Relaxed structures from a DFT study of MoI adsorbed on Mo(110) precovered with 14.3 Si per nm²

They can include metastable forms and reference structures, such as a clean host or a free molecule. Learned potentials proposed many of the starting structures, and made any amorphous part.

A slab (IMo65Si16), relaxed in rev-vdW-DF2 with the first 32 atoms held:
82
Lattice="10.9074 0 0 -3.6358 10.2836 0 0 0 25" pbc="T T F"
Mo 0 0 6
Mo 2.727 0 6
Mo 5.454 0 6
Mo 8.181 0 6
Mo -0.909 2.571 6
Mo 1.818 2.571 6
Mo 4.545 2.571 6
Mo 7.272 2.571 6
Mo -1.818 5.142 6
Mo 0.909 5.142 6
Mo 3.636 5.142 6
Mo 6.363 5.142 6
Mo -2.727 7.713 6
Mo 0 7.713 6
Mo 2.727 7.713 6
Mo 5.454 7.713 6
Mo 0.909 1.285 8.226
Mo 3.636 1.285 8.226
Mo 6.363 1.285 8.226
Mo 9.089 1.285 8.226
Mo 0 3.856 8.226
Mo 2.727 3.856 8.226
Mo 5.454 3.856 8.226
Mo 8.181 3.856 8.226
Mo -0.909 6.427 8.226
Mo 1.818 6.427 8.226
Mo 4.545 6.427 8.226
Mo 7.272 6.427 8.226
Mo -1.818 8.998 8.226
Mo 0.909 8.998 8.226
Mo 3.636 8.998 8.226
Mo 6.363 8.998 8.226
Mo 5.433 0.013 10.437
Mo 8.17 0.004 10.449
Mo 4.537 2.562 10.45
Mo 0.918 5.138 10.441
Mo 3.651 5.14 10.449
Mo 6.368 5.145 10.449
Mo -0.016 7.711 10.426
Mo 2.724 7.718 10.422
Mo 5.446 7.705 10.442
Mo 8.179 7.707 10.438
Mo 2.706 0.009 10.463
Mo 10.892 0.002 10.462
Mo -0.898 2.558 10.466
Mo 1.822 2.567 10.467
Mo 7.283 2.581 10.476
Mo -1.802 5.132 10.463
Mo 5.474 3.872 12.649
Mo 1.805 6.455 12.555
Mo -1.85 8.975 12.64
Mo 0.867 8.989 12.623
Mo 3.586 9.008 12.607
Mo 9.072 1.244 12.693
Mo 0.904 1.293 12.731
Mo 3.614 1.283 12.706
Mo 6.33 1.292 12.672
Mo 0.031 3.863 12.673
Mo 2.77 3.884 12.689
Mo 8.225 3.874 12.692
Mo -0.931 6.425 12.731
Mo 7.287 6.394 12.658
Mo 4.571 6.468 12.725
Mo 6.356 8.948 12.682
Si -0.711 2.298 14.734
Si 7.495 2.516 14.713
Si 1.577 5.108 14.733
Si 2.342 0.058 14.813
Si 5.083 0.124 14.751
Si 7.664 0.111 14.787
Si 2.129 2.485 14.842
Si 4.707 2.656 14.759
Si 3.962 5.212 14.848
Si 6.119 7.349 14.822
Si 1.353 7.684 14.817
Si 7.062 10.157 14.802
Si -1 7.946 14.944
Si 3.792 7.877 14.943
Si 8.49 6.103 15.008
Si -0.652 4.595 15.109
Mo 6.373 4.802 15.058
I 6.54 4.653 17.758

A slab (IMo65Si16), relaxed in rev-vdW-DF2 with the first 32 atoms held:
82
Lattice="10.9074 0 0 -3.6358 10.2836 0 0 0 25" pbc="T T F"
Mo 0 0 6
Mo 2.727 0 6
Mo 5.454 0 6
Mo 8.181 0 6
Mo -0.909 2.571 6
Mo 1.818 2.571 6
Mo 4.545 2.571 6
Mo 7.272 2.571 6
Mo -1.818 5.142 6
Mo 0.909 5.142 6
Mo 3.636 5.142 6
Mo 6.363 5.142 6
Mo -2.727 7.713 6
Mo 0 7.713 6
Mo 2.727 7.713 6
Mo 5.454 7.713 6
Mo 0.909 1.285 8.226
Mo 3.636 1.285 8.226
Mo 6.363 1.285 8.226
Mo 9.089 1.285 8.226
Mo 0 3.856 8.226
Mo 2.727 3.856 8.226
Mo 5.454 3.856 8.226
Mo 8.181 3.856 8.226
Mo -0.909 6.427 8.226
Mo 1.818 6.427 8.226
Mo 4.545 6.427 8.226
Mo 7.272 6.427 8.226
Mo -1.818 8.998 8.226
Mo 0.909 8.998 8.226
Mo 3.636 8.998 8.226
Mo 6.363 8.998 8.226
Mo -1.786 5.132 10.42
Mo 3.628 5.149 10.447
Mo 6.348 5.142 10.419
Mo -2.72 7.709 10.424
Mo 0.009 7.684 10.418
Mo 5.437 7.73 10.437
Mo 2.726 0.021 10.452
Mo 8.173 0.003 10.507
Mo 10.895 0.018 10.462
Mo 1.816 2.564 10.481
Mo 4.551 2.589 10.465
Mo 7.278 2.573 10.455
Mo 9.996 2.556 10.476
Mo 0.92 5.127 10.456
Mo 2.731 7.716 10.461
Mo 1.815 10.279 10.452
Mo 7.305 6.412 12.538
Mo 6.321 1.292 12.646
Mo 8.145 3.883 12.603
Mo -1.777 8.951 12.616
Mo 0.892 8.972 12.586
Mo 0.878 1.234 12.742
Mo 3.624 1.312 12.729
Mo -0.006 3.823 12.678
Mo 2.713 3.855 12.676
Mo 5.419 3.895 12.694
Mo -0.899 6.406 12.665
Mo 1.834 6.441 12.658
Mo 4.577 6.468 12.68
Mo 6.39 8.975 12.665
Mo 9.062 1.246 12.831
Mo 3.677 9.031 12.814
Si 5.047 0.064 14.669
Si 6.892 2.97 14.653
Si 1.014 5.097 14.748
Si 3.568 5.273 14.724
Si 6.274 7.199 14.664
Si 1.631 2.671 14.82
Si 9.367 3.654 14.841
Si 8.452 5.875 14.811
Si -3.006 9.354 14.818
Si 2.606 0.396 14.898
Si 4.267 2.959 14.886
Si -1.032 7.798 14.883
Si 1.374 7.831 14.87
Si 7.288 0.686 15.011
Si 10.35 1.47 15.085
Si 3.794 7.659 15.072
Mo 5.544 9.49 15.355
I 5.648 9.318 18.037

A slab (IMo65Si16), relaxed in rev-vdW-DF2 with the first 32 atoms held:
82
Lattice="10.9074 0 0 -3.6358 10.2836 0 0 0 25" pbc="T T F"
Mo 0 0 6
Mo 2.727 0 6
Mo 5.454 0 6
Mo 8.181 0 6
Mo -0.909 2.571 6
Mo 1.818 2.571 6
Mo 4.545 2.571 6
Mo 7.272 2.571 6
Mo -1.818 5.142 6
Mo 0.909 5.142 6
Mo 3.636 5.142 6
Mo 6.363 5.142 6
Mo -2.727 7.713 6
Mo 0 7.713 6
Mo 2.727 7.713 6
Mo 5.454 7.713 6
Mo 0.909 1.285 8.226
Mo 3.636 1.285 8.226
Mo 6.363 1.285 8.226
Mo 9.089 1.285 8.226
Mo 0 3.856 8.226
Mo 2.727 3.856 8.226
Mo 5.454 3.856 8.226
Mo 8.181 3.856 8.226
Mo -0.909 6.427 8.226
Mo 1.818 6.427 8.226
Mo 4.545 6.427 8.226
Mo 7.272 6.427 8.226
Mo -1.818 8.998 8.226
Mo 0.909 8.998 8.226
Mo 3.636 8.998 8.226
Mo 6.363 8.998 8.226
Mo 1.821 2.564 10.44
Mo 4.547 2.576 10.427
Mo 7.287 2.573 10.44
Mo 0.915 5.147 10.447
Mo 3.628 5.144 10.436
Mo 6.353 5.143 10.429
Mo -2.704 7.717 10.442
Mo 5.47 7.723 10.439
Mo 1.803 10.277 10.438
Mo 8.178 0.003 10.466
Mo 10.898 0.004 10.485
Mo 10.001 2.556 10.46
Mo 9.081 5.133 10.457
Mo 0.011 7.7 10.459
Mo 2.726 7.724 10.46
Mo -0.91 10.276 10.461
Mo 6.349 1.325 12.594
Mo -0.004 3.837 12.63
Mo 7.29 6.437 12.632
Mo 4.565 6.471 12.587
Mo 0.954 1.295 12.695
Mo 3.679 1.288 12.686
Mo 2.739 3.826 12.673
Mo 5.441 3.884 12.674
Mo 8.135 3.876 12.662
Mo -0.888 6.413 12.699
Mo 1.86 6.393 12.709
Mo 0.898 8.941 12.689
Mo -1.82 9.002 12.686
Mo 3.64 9.002 12.708
Mo 6.369 8.998 12.674
Mo 9.074 1.296 12.756
Si 5.495 0.067 14.638
Si 3.764 5.142 14.589
Si 8.774 5.267 14.736
Si 2.861 0.138 14.802
Si 9.565 2.974 14.786
Si 0.497 5.444 14.779
Si 7.844 7.804 14.81
Si -3.353 10.283 14.794
Si 7.467 1.601 14.907
Si 3.602 2.668 14.886
Si 1.078 2.981 14.873
Mo 6.228 5.785 14.935
Si 4.599 7.717 14.937
Si 2.117 7.893 14.855
Si -0.547 7.983 14.881
Si 5.19 9.965 14.953
Si 5.9 3.334 15.299
I 6.275 4.755 17.628
